Relaxed structures from a DFT study of the reaction H* + H* → H2(g) (recombinative desorption) at neighbouring atoms of two dimers in one row (Si-H and Si-H) on otherwise clean Si(001)-2×1, strained by −1.5% in its plane

They can include metastable forms and reference structures, such as a clean host or a free molecule. Learned potentials proposed many of the starting structures, and made any amorphous part.

A slab (H34Si112), relaxed in r2SCAN+rVV10 with the first 64 atoms held:
146
Lattice="15.1441 0 0 0 15.1441 0 0 0 22.5" pbc="T T F"
H 1.893 0.771 6
H 5.679 0.771 6
H 9.465 0.771 6
H 13.251 0.771 6
H 1.893 3.015 6
H 5.679 3.015 6
H 9.465 3.015 6
H 13.251 3.015 6
H 1.893 4.557 6
H 5.679 4.557 6
H 9.465 4.557 6
H 13.251 4.557 6
H 1.893 6.801 6
H 5.679 6.801 6
H 9.465 6.801 6
H 13.251 6.801 6
H 1.893 8.343 6
H 5.679 8.343 6
H 9.465 8.343 6
H 13.251 8.343 6
H 1.893 10.587 6
H 5.679 10.587 6
H 9.465 10.587 6
H 13.251 10.587 6
H 1.893 12.129 6
H 5.679 12.129 6
H 9.465 12.129 6
H 13.251 12.129 6
H 1.893 14.373 6
H 5.679 14.373 6
H 9.465 14.373 6
H 13.251 14.373 6
Si 1.893 1.893 6.98
Si 5.679 1.893 6.98
Si 9.465 1.893 6.98
Si 13.251 1.893 6.98
Si 1.893 5.679 6.98
Si 5.679 5.679 6.98
Si 9.465 5.679 6.98
Si 13.251 5.679 6.98
Si 1.893 9.465 6.98
Si 5.679 9.465 6.98
Si 9.465 9.465 6.98
Si 13.251 9.465 6.98
Si 1.893 13.251 6.98
Si 5.679 13.251 6.98
Si 9.465 13.251 6.98
Si 13.251 13.251 6.98
Si 0 1.893 8.354
Si 3.786 1.893 8.354
Si 7.572 1.893 8.354
Si 11.358 1.893 8.354
Si 0 5.679 8.354
Si 3.786 5.679 8.354
Si 7.572 5.679 8.354
Si 11.358 5.679 8.354
Si 0 9.465 8.354
Si 3.786 9.465 8.354
Si 7.572 9.465 8.354
Si 11.358 9.465 8.354
Si 0 13.251 8.354
Si 3.786 13.251 8.354
Si 7.572 13.251 8.354
Si 11.358 13.251 8.354
Si 3.84 0.003 9.717
Si 7.548 -0.001 9.721
Si 11.414 -0.001 9.726
Si 15.126 0.002 9.72
Si 3.806 3.787 9.729
Si 7.511 3.786 9.729
Si 11.369 3.784 9.729
Si 15.079 3.785 9.725
Si 3.852 7.57 9.721
Si 7.567 7.579 9.74
Si 11.417 7.576 9.732
Si 15.133 7.57 9.723
Si 3.806 11.357 9.723
Si 7.516 11.356 9.726
Si 11.38 11.356 9.722
Si 15.084 11.357 9.722
Si 1.916 0.002 10.999
Si 9.482 0.008 11.003
Si 1.864 3.788 11.001
Si 9.435 3.798 11.015
Si 1.926 7.567 11
Si 9.505 7.587 11.042
Si 9.448 11.337 11.002
Si 1.868 11.356 10.998
Si 5.694 0.016 11.177
Si 13.281 0.008 11.183
Si 5.653 3.797 11.201
Si 13.219 3.784 11.191
Si 5.704 7.561 11.19
Si 13.287 7.558 11.184
Si 5.653 11.35 11.188
Si 13.226 11.35 11.188
Si 1.888 1.893 12.345
Si 1.896 9.463 12.341
Si 9.47 13.237 12.319
Si 1.888 13.251 12.339
Si 9.457 1.893 12.359
Si 1.894 5.677 12.352
Si 9.446 5.683 12.366
Si 9.463 9.494 12.407
Si 5.673 1.897 12.611
Si 13.246 1.892 12.613
Si 5.7 5.682 12.634
Si 13.243 5.671 12.613
Si 13.268 9.449 12.596
Si 5.667 9.454 12.603
Si 5.64 13.264 12.575
Si 13.269 13.255 12.587
Si 7.635 13.24 13.815
Si 11.278 13.364 13.841
Si 3.683 1.786 13.886
Si 11.256 1.78 13.894
Si 0.092 2.005 13.889
Si 7.651 2.034 13.908
Si 0.09 5.561 13.889
Si 7.698 5.645 13.903
Si 3.697 5.794 13.891
Si 11.254 5.776 13.888
Si 3.687 9.347 13.888
Si 11.318 9.28 13.917
Si 7.646 9.419 13.88
Si 0.103 9.569 13.881
Si 0.098 13.137 13.885
Si 3.677 13.371 13.887
Si 0.987 0.001 14.625
Si 8.583 0.05 14.623
Si 2.795 3.793 14.63
Si 10.349 3.784 14.628
Si 0.987 7.563 14.629
Si 10.58 11.317 14.63
Si 2.795 11.356 14.618
Si 8.318 7.551 15.127
Si 8.246 11.352 15.054
Si 3.201 0.006 15.389
Si 0.579 3.784 15.388
Si 8.138 3.824 15.368
Si 10.744 7.531 15.389
Si 3.2 7.57 15.389
Si 0.581 11.353 15.379
Si 10.793 15.124 15.375
H 7.663 7.569 16.469
H 7.89 11.413 16.499

A slab (H34Si112), relaxed in r2SCAN+rVV10 with the first 64 atoms held:
146
Lattice="15.1441 0 0 0 15.1441 0 0 0 22.5" pbc="T T F"
H 1.893 0.771 6
H 5.679 0.771 6
H 9.465 0.771 6
H 13.251 0.771 6
H 1.893 3.015 6
H 5.679 3.015 6
H 9.465 3.015 6
H 13.251 3.015 6
H 1.893 4.557 6
H 5.679 4.557 6
H 9.465 4.557 6
H 13.251 4.557 6
H 1.893 6.801 6
H 5.679 6.801 6
H 9.465 6.801 6
H 13.251 6.801 6
H 1.893 8.343 6
H 5.679 8.343 6
H 9.465 8.343 6
H 13.251 8.343 6
H 1.893 10.587 6
H 5.679 10.587 6
H 9.465 10.587 6
H 13.251 10.587 6
H 1.893 12.129 6
H 5.679 12.129 6
H 9.465 12.129 6
H 13.251 12.129 6
H 1.893 14.373 6
H 5.679 14.373 6
H 9.465 14.373 6
H 13.251 14.373 6
Si 1.893 1.893 6.98
Si 5.679 1.893 6.98
Si 9.465 1.893 6.98
Si 13.251 1.893 6.98
Si 1.893 5.679 6.98
Si 5.679 5.679 6.98
Si 9.465 5.679 6.98
Si 13.251 5.679 6.98
Si 1.893 9.465 6.98
Si 5.679 9.465 6.98
Si 9.465 9.465 6.98
Si 13.251 9.465 6.98
Si 1.893 13.251 6.98
Si 5.679 13.251 6.98
Si 9.465 13.251 6.98
Si 13.251 13.251 6.98
Si 0 1.893 8.354
Si 3.786 1.893 8.354
Si 7.572 1.893 8.354
Si 11.358 1.893 8.354
Si 0 5.679 8.354
Si 3.786 5.679 8.354
Si 7.572 5.679 8.354
Si 11.358 5.679 8.354
Si 0 9.465 8.354
Si 3.786 9.465 8.354
Si 7.572 9.465 8.354
Si 11.358 9.465 8.354
Si 0 13.251 8.354
Si 3.786 13.251 8.354
Si 7.572 13.251 8.354
Si 11.358 13.251 8.354
Si 3.807 -0.001 9.729
Si 7.512 0 9.729
Si 11.37 0.002 9.729
Si 15.079 0.001 9.725
Si 3.84 3.783 9.717
Si 7.548 3.786 9.721
Si 11.414 3.786 9.726
Si 15.125 3.784 9.72
Si 3.805 7.573 9.723
Si 7.516 7.575 9.725
Si 11.38 7.574 9.722
Si 15.083 7.574 9.723
Si 3.852 11.36 9.722
Si 7.567 11.351 9.74
Si 11.417 11.354 9.732
Si 15.133 11.36 9.723
Si 1.916 3.784 10.999
Si 9.481 3.775 11.003
Si 1.868 7.574 10.999
Si 9.447 7.59 11.003
Si 9.505 11.34 11.042
Si 1.926 11.363 11.001
Si 1.865 15.142 11.001
Si 9.436 15.129 11.016
Si 13.22 0.003 11.192
Si 5.695 3.771 11.176
Si 13.28 3.78 11.184
Si 5.653 7.581 11.187
Si 13.226 7.581 11.189
Si 5.704 11.37 11.19
Si 13.287 11.373 11.185
Si 5.654 15.134 11.2
Si 1.889 1.892 12.343
Si 1.888 5.679 12.34
Si 9.47 5.688 12.318
Si 1.895 9.467 12.342
Si 9.457 1.89 12.359
Si 9.463 9.432 12.409
Si 9.447 13.244 12.365
Si 1.895 13.253 12.353
Si 5.674 1.89 12.612
Si 13.245 1.896 12.615
Si 5.641 5.667 12.573
Si 13.268 5.676 12.587
Si 5.667 9.477 12.603
Si 13.268 9.483 12.598
Si 5.701 13.248 12.633
Si 13.243 13.261 12.613
Si 11.275 5.574 13.84
Si 7.636 5.69 13.814
Si 0.093 1.782 13.888
Si 7.652 1.751 13.908
Si 3.684 2.003 13.885
Si 11.256 2.014 13.896
Si 3.679 5.562 13.886
Si 0.097 5.792 13.886
Si 0.103 9.361 13.882
Si 7.645 9.511 13.881
Si 3.687 9.586 13.887
Si 11.318 9.657 13.92
Si 3.698 13.139 13.89
Si 11.254 13.162 13.886
Si 7.699 13.284 13.903
Si 0.09 13.369 13.89
Si 10.349 0.01 14.629
Si 8.58 3.736 14.626
Si 0.99 3.786 14.625
Si 2.798 7.577 14.618
Si 10.578 7.62 14.633
Si 0.987 11.368 14.63
Si 2.796 15.14 14.628
Si 8.244 7.578 15.054
Si 8.319 11.378 15.129
Si 0.581 0.003 15.387
Si 3.205 3.783 15.388
Si 10.791 3.815 15.376
Si 0.583 7.577 15.379
Si 3.201 11.363 15.389
Si 10.746 11.407 15.39
Si 8.138 15.106 15.367
H 7.881 7.513 16.497
H 7.663 11.36 16.47

A slab (H34Si112), relaxed in r2SCAN+rVV10 with the first 64 atoms held:
146
Lattice="15.1441 0 0 0 15.1441 0 0 0 25" pbc="T T F"
H 1.893 0.771 6
H 5.679 0.771 6
H 9.465 0.771 6
H 13.251 0.771 6
H 1.893 3.015 6
H 5.679 3.015 6
H 9.465 3.015 6
H 13.251 3.015 6
H 1.893 4.557 6
H 5.679 4.557 6
H 9.465 4.557 6
H 13.251 4.557 6
H 1.893 6.801 6
H 5.679 6.801 6
H 9.465 6.801 6
H 13.251 6.801 6
H 1.893 8.343 6
H 5.679 8.343 6
H 9.465 8.343 6
H 13.251 8.343 6
H 1.893 10.587 6
H 5.679 10.587 6
H 9.465 10.587 6
H 13.251 10.587 6
H 1.893 12.129 6
H 5.679 12.129 6
H 9.465 12.129 6
H 13.251 12.129 6
H 1.893 14.373 6
H 5.679 14.373 6
H 9.465 14.373 6
H 13.251 14.373 6
Si 1.893 1.893 6.98
Si 5.679 1.893 6.98
Si 9.465 1.893 6.98
Si 13.251 1.893 6.98
Si 1.893 5.679 6.98
Si 5.679 5.679 6.98
Si 9.465 5.679 6.98
Si 13.251 5.679 6.98
Si 1.893 9.465 6.98
Si 5.679 9.465 6.98
Si 9.465 9.465 6.98
Si 13.251 9.465 6.98
Si 1.893 13.251 6.98
Si 5.679 13.251 6.98
Si 9.465 13.251 6.98
Si 13.251 13.251 6.98
Si 0 1.893 8.354
Si 3.786 1.893 8.354
Si 7.572 1.893 8.354
Si 11.358 1.893 8.354
Si 0 5.679 8.354
Si 3.786 5.679 8.354
Si 7.572 5.679 8.354
Si 11.358 5.679 8.354
Si 0 9.465 8.354
Si 3.786 9.465 8.354
Si 7.572 9.465 8.354
Si 11.358 9.465 8.354
Si 0 13.251 8.354
Si 3.786 13.251 8.354
Si 7.572 13.251 8.354
Si 11.358 13.251 8.354
Si 3.84 0.003 9.717
Si 7.548 -0.001 9.722
Si 11.415 -0.001 9.726
Si 15.126 0.002 9.72
Si 3.806 3.787 9.729
Si 7.511 3.786 9.729
Si 11.369 3.783 9.73
Si 15.079 3.785 9.725
Si 3.852 7.57 9.721
Si 7.567 7.579 9.74
Si 11.417 7.576 9.732
Si 15.133 7.57 9.723
Si 3.806 11.358 9.723
Si 7.515 11.356 9.725
Si 11.381 11.356 9.722
Si 15.084 11.357 9.722
Si 1.916 0.003 10.999
Si 9.482 0.007 11.004
Si 1.864 3.788 11.001
Si 9.435 3.797 11.016
Si 1.926 7.568 11.001
Si 9.505 7.585 11.041
Si 9.448 11.336 11.002
Si 1.869 11.357 10.999
Si 5.694 0.016 11.177
Si 13.281 0.008 11.183
Si 5.653 3.797 11.2
Si 13.22 3.784 11.192
Si 5.704 7.562 11.19
Si 13.287 7.557 11.185
Si 5.653 11.35 11.188
Si 13.227 11.35 11.188
Si 1.888 1.894 12.345
Si 1.897 9.464 12.342
Si 9.471 13.236 12.32
Si 1.889 13.252 12.34
Si 9.459 1.892 12.36
Si 1.894 5.678 12.352
Si 9.446 5.681 12.366
Si 9.463 9.493 12.406
Si 5.674 1.897 12.611
Si 13.246 1.892 12.614
Si 5.7 5.683 12.633
Si 13.243 5.671 12.615
Si 13.269 9.449 12.596
Si 5.667 9.454 12.603
Si 5.64 13.264 12.575
Si 13.27 13.255 12.587
Si 7.636 13.241 13.814
Si 11.279 13.365 13.843
Si 3.683 1.784 13.886
Si 11.257 1.782 13.896
Si 0.093 2.005 13.889
Si 7.65 2.035 13.908
Si 0.091 5.56 13.89
Si 7.698 5.646 13.902
Si 3.697 5.794 13.89
Si 11.254 5.775 13.888
Si 3.688 9.347 13.889
Si 11.318 9.281 13.916
Si 7.647 9.421 13.88
Si 0.104 9.568 13.881
Si 0.098 13.136 13.884
Si 3.677 13.37 13.888
Si 0.987 0 14.624
Si 8.585 0.052 14.621
Si 2.797 3.793 14.628
Si 10.348 3.785 14.63
Si 0.988 7.562 14.629
Si 10.579 11.319 14.628
Si 2.798 11.355 14.621
Si 8.317 7.552 15.127
Si 8.245 11.354 15.054
Si 3.201 0.006 15.39
Si 0.583 3.783 15.389
Si 8.136 3.825 15.368
Si 10.743 7.532 15.388
Si 3.201 7.569 15.39
Si 0.582 11.353 15.379
Si 10.795 15.124 15.376
H 7.663 7.57 16.469
H 7.887 11.413 16.499

A slab (H36Si112), relaxed in r2SCAN+rVV10 with the first 64 atoms held:
148
Lattice="15.1441 0 0 0 15.1441 0 0 0 25" pbc="T T F"
H 1.893 0.771 6
H 5.679 0.771 6
H 9.465 0.771 6
H 13.251 0.771 6
H 1.893 3.015 6
H 5.679 3.015 6
H 9.465 3.015 6
H 13.251 3.015 6
H 1.893 4.557 6
H 5.679 4.557 6
H 9.465 4.557 6
H 13.251 4.557 6
H 1.893 6.801 6
H 5.679 6.801 6
H 9.465 6.801 6
H 13.251 6.801 6
H 1.893 8.343 6
H 5.679 8.343 6
H 9.465 8.343 6
H 13.251 8.343 6
H 1.893 10.587 6
H 5.679 10.587 6
H 9.465 10.587 6
H 13.251 10.587 6
H 1.893 12.129 6
H 5.679 12.129 6
H 9.465 12.129 6
H 13.251 12.129 6
H 1.893 14.373 6
H 5.679 14.373 6
H 9.465 14.373 6
H 13.251 14.373 6
Si 1.893 1.893 6.98
Si 5.679 1.893 6.98
Si 9.465 1.893 6.98
Si 13.251 1.893 6.98
Si 1.893 5.679 6.98
Si 5.679 5.679 6.98
Si 9.465 5.679 6.98
Si 13.251 5.679 6.98
Si 1.893 9.465 6.98
Si 5.679 9.465 6.98
Si 9.465 9.465 6.98
Si 13.251 9.465 6.98
Si 1.893 13.251 6.98
Si 5.679 13.251 6.98
Si 9.465 13.251 6.98
Si 13.251 13.251 6.98
Si 0 1.893 8.354
Si 3.786 1.893 8.354
Si 7.572 1.893 8.354
Si 11.358 1.893 8.354
Si 0 5.679 8.354
Si 3.786 5.679 8.354
Si 7.572 5.679 8.354
Si 11.358 5.679 8.354
Si 0 9.465 8.354
Si 3.786 9.465 8.354
Si 7.572 9.465 8.354
Si 11.358 9.465 8.354
Si 0 13.251 8.354
Si 3.786 13.251 8.354
Si 7.572 13.251 8.354
Si 11.358 13.251 8.354
Si 3.845 0.002 9.722
Si 7.558 0.002 9.727
Si 11.415 0 9.73
Si 15.121 0 9.728
Si 3.809 3.786 9.728
Si 7.515 3.786 9.731
Si 11.372 3.784 9.728
Si 15.085 3.784 9.722
Si 3.845 7.571 9.723
Si 7.546 7.573 9.722
Si 11.41 7.574 9.727
Si 15.123 7.572 9.725
Si 3.807 11.358 9.725
Si 7.52 11.356 9.727
Si 11.384 11.357 9.722
Si 15.086 11.359 9.723
Si 1.918 0.001 11
Si 1.868 3.786 11
Si 9.441 3.789 11.02
Si 1.918 7.571 11.001
Si 9.478 7.583 11.003
Si 9.452 11.346 11.003
Si 1.869 11.36 11.001
Si 9.489 15.141 11.019
Si 5.704 0.01 11.184
Si 5.655 3.79 11.199
Si 13.226 3.775 11.184
Si 5.699 7.567 11.189
Si 13.273 7.573 11.188
Si 5.658 11.356 11.188
Si 13.231 11.364 11.189
Si 13.275 15.141 11.2
Si 1.894 1.894 12.346
Si 1.893 5.678 12.346
Si 9.43 5.694 12.34
Si 1.893 9.465 12.345
Si 9.501 13.236 12.339
Si 1.893 13.253 12.346
Si 9.467 1.892 12.373
Si 9.465 9.465 12.352
Si 5.681 1.894 12.617
Si 13.25 1.892 12.619
Si 5.687 5.681 12.622
Si 13.266 5.669 12.592
Si 5.673 9.463 12.602
Si 13.257 9.467 12.602
Si 5.664 13.26 12.591
Si 13.243 13.25 12.622
Si 11.261 5.704 13.833
Si 7.669 13.225 13.831
Si 3.689 1.783 13.89
Si 11.27 1.772 13.92
Si 0.099 2.004 13.89
Si 7.662 2.015 13.918
Si 0.097 5.558 13.89
Si 7.685 5.624 13.891
Si 3.691 5.794 13.886
Si 3.69 9.352 13.885
Si 7.673 9.469 13.856
Si 11.258 9.462 13.856
Si 0.097 9.578 13.884
Si 0.095 13.138 13.887
Si 11.245 13.307 13.89
Si 3.689 13.37 13.889
Si 8.612 0.038 14.641
Si 10.322 3.748 14.649
Si 2.797 3.79 14.628
Si 0.983 7.57 14.624
Si 2.805 11.36 14.625
Si 0.992 15.141 14.627
Si 8.236 7.561 15.094
Si 10.635 7.572 15.102
Si 8.296 11.358 15.101
Si 10.695 11.37 15.091
Si 3.207 0.004 15.391
Si 0.583 3.782 15.393
Si 8.114 3.818 15.377
Si 3.197 7.573 15.383
Si 0.59 11.357 15.382
Si 10.816 15.112 15.38
H 11.212 7.548 16.477
H 7.699 7.579 16.486
H 7.72 11.383 16.477
H 11.231 11.353 16.484

A slab (H34Si112), relaxed in r2SCAN+rVV10 with the first 64 atoms held:
146
Lattice="15.1441 0 0 0 15.1441 0 0 0 25" pbc="T T F"
H 1.893 0.771 6
H 5.679 0.771 6
H 9.465 0.771 6
H 13.251 0.771 6
H 1.893 3.015 6
H 5.679 3.015 6
H 9.465 3.015 6
H 13.251 3.015 6
H 1.893 4.557 6
H 5.679 4.557 6
H 9.465 4.557 6
H 13.251 4.557 6
H 1.893 6.801 6
H 5.679 6.801 6
H 9.465 6.801 6
H 13.251 6.801 6
H 1.893 8.343 6
H 5.679 8.343 6
H 9.465 8.343 6
H 13.251 8.343 6
H 1.893 10.587 6
H 5.679 10.587 6
H 9.465 10.587 6
H 13.251 10.587 6
H 1.893 12.129 6
H 5.679 12.129 6
H 9.465 12.129 6
H 13.251 12.129 6
H 1.893 14.373 6
H 5.679 14.373 6
H 9.465 14.373 6
H 13.251 14.373 6
Si 1.893 1.893 6.98
Si 5.679 1.893 6.98
Si 9.465 1.893 6.98
Si 13.251 1.893 6.98
Si 1.893 5.679 6.98
Si 5.679 5.679 6.98
Si 9.465 5.679 6.98
Si 13.251 5.679 6.98
Si 1.893 9.465 6.98
Si 5.679 9.465 6.98
Si 9.465 9.465 6.98
Si 13.251 9.465 6.98
Si 1.893 13.251 6.98
Si 5.679 13.251 6.98
Si 9.465 13.251 6.98
Si 13.251 13.251 6.98
Si 0 1.893 8.354
Si 3.786 1.893 8.354
Si 7.572 1.893 8.354
Si 11.358 1.893 8.354
Si 0 5.679 8.354
Si 3.786 5.679 8.354
Si 7.572 5.679 8.354
Si 11.358 5.679 8.354
Si 0 9.465 8.354
Si 3.786 9.465 8.354
Si 7.572 9.465 8.354
Si 11.358 9.465 8.354
Si 0 13.251 8.354
Si 3.786 13.251 8.354
Si 7.572 13.251 8.354
Si 11.358 13.251 8.354
Si 3.842 0.003 9.72
Si 7.554 0.002 9.724
Si 11.413 -0.001 9.731
Si 15.121 0.001 9.727
Si 3.807 3.786 9.726
Si 7.512 3.787 9.728
Si 11.371 3.784 9.728
Si 15.086 3.784 9.721
Si 3.846 7.571 9.722
Si 7.551 7.573 9.726
Si 11.409 7.574 9.729
Si 15.125 7.572 9.724
Si 3.808 11.358 9.724
Si 7.526 11.355 9.732
Si 11.383 11.357 9.724
Si 15.087 11.36 9.722
Si 1.916 0.001 11
Si 1.868 3.785 11.001
Si 9.437 3.787 11.015
Si 1.919 7.571 11.001
Si 9.482 7.579 11.015
Si 9.459 11.341 11.016
Si 1.871 11.359 11
Si 9.483 15.138 11.014
Si 5.7 0.011 11.18
Si 13.275 0 11.197
Si 5.652 3.79 11.197
Si 13.227 3.776 11.182
Si 5.7 7.567 11.188
Si 13.275 7.573 11.187
Si 5.658 11.358 11.187
Si 13.232 11.366 11.188
Si 1.892 1.893 12.346
Si 1.895 5.678 12.347
Si 9.427 5.686 12.347
Si 1.896 9.465 12.344
Si 9.497 13.236 12.343
Si 1.892 13.253 12.346
Si 9.459 1.889 12.363
Si 9.464 9.459 12.376
Si 5.679 1.894 12.614
Si 13.249 1.895 12.618
Si 5.685 5.679 12.619
Si 13.273 5.67 12.59
Si 5.67 9.464 12.601
Si 13.27 9.468 12.597
Si 5.661 13.264 12.588
Si 13.248 13.254 12.618
Si 11.274 5.701 13.835
Si 7.662 13.23 13.83
Si 3.688 1.782 13.888
Si 11.261 1.78 13.905
Si 0.097 2.005 13.892
Si 7.658 2.018 13.912
Si 0.102 5.56 13.891
Si 7.678 5.618 13.89
Si 3.692 5.794 13.887
Si 3.69 9.352 13.885
Si 7.659 9.469 13.865
Si 11.287 9.466 13.868
Si 0.104 9.581 13.886
Si 0.097 13.139 13.887
Si 11.255 13.332 13.887
Si 3.688 13.372 13.888
Si 0.989 -0.001 14.63
Si 8.606 0.042 14.638
Si 2.803 3.789 14.63
Si 10.313 3.756 14.638
Si 0.986 7.571 14.625
Si 2.803 11.361 14.623
Si 10.613 7.571 15.048
Si 10.674 11.386 15.028
Si 8.22 7.555 15.091
Si 8.287 11.363 15.098
Si 3.205 0.004 15.391
Si 0.588 3.782 15.393
Si 8.106 3.816 15.381
Si 3.199 7.573 15.385
Si 0.589 11.36 15.386
Si 10.813 15.13 15.377
H 7.697 7.566 16.487
H 7.723 11.395 16.477
